Relaxed crystal structures

PdGe2O6 (P-31m), relaxed in r2SCAN:
{"group": "P-31m", "cell": {"a": 4.867, "c": 4.236}, "sites": [["Pd", "1a", 0, 0, 0], ["Ge", "2d", "1/3", "2/3", 0.5], ["O", "6k", 0.3513, 0, 0.2605]]}

RuTe2 (P-31m), relaxed in r2SCAN:
{"group": "P-31m", "cell": {"a": 6.742, "c": 5.375}, "sites": [["Ru", "1a", 0, 0, 0], ["Ru", "2d", "1/3", "2/3", 0.5], ["Te", "6k", 0.3549, 0, 0.2312]]}

Fe2RuTe6 (P-31m), relaxed in r2SCAN:
{"group": "P-31m", "cell": {"a": 6.581, "c": 5.269}, "sites": [["Ru", "1a", 0, 0, 0], ["Fe", "2d", "1/3", "2/3", 0.5], ["Te", "6k", 0.3568, 0, 0.2413]]}

Fe2RuTe6 (P-31m), relaxed in PBEsol:
{"group": "P-31m", "cell": {"a": 6.508, "c": 5.21}, "sites": [["Ru", "1a", 0, 0, 0], ["Fe", "2d", "1/3", "2/3", 0.5], ["Te", "6k", 0.3566, 0, 0.2421]]}

Co2MoTe6 (P-31m), relaxed in r2SCAN:
{"group": "P-31m", "cell": {"a": 6.685, "c": 5.336}, "sites": [["Mo", "1a", 0, 0, 0], ["Co", "2d", "1/3", "2/3", 0.5], ["Te", "6k", 0.3526, 0, 0.2461]]}

PtGe2O6 (P-31m), relaxed in r2SCAN:
{"group": "P-31m", "cell": {"a": 4.871, "c": 4.24}, "sites": [["Pt", "1a", 0, 0, 0], ["Ge", "2d", "1/3", "2/3", 0.5], ["O", "6k", 0.351, 0, 0.2612]]}

Fe2OsTe6 (P-31m), relaxed in r2SCAN:
{"group": "P-31m", "cell": {"a": 6.582, "c": 5.274}, "sites": [["Os", "1a", 0, 0, 0], ["Fe", "2d", "1/3", "2/3", 0.5], ["Te", "6k", 0.3563, 0, 0.2419]]}
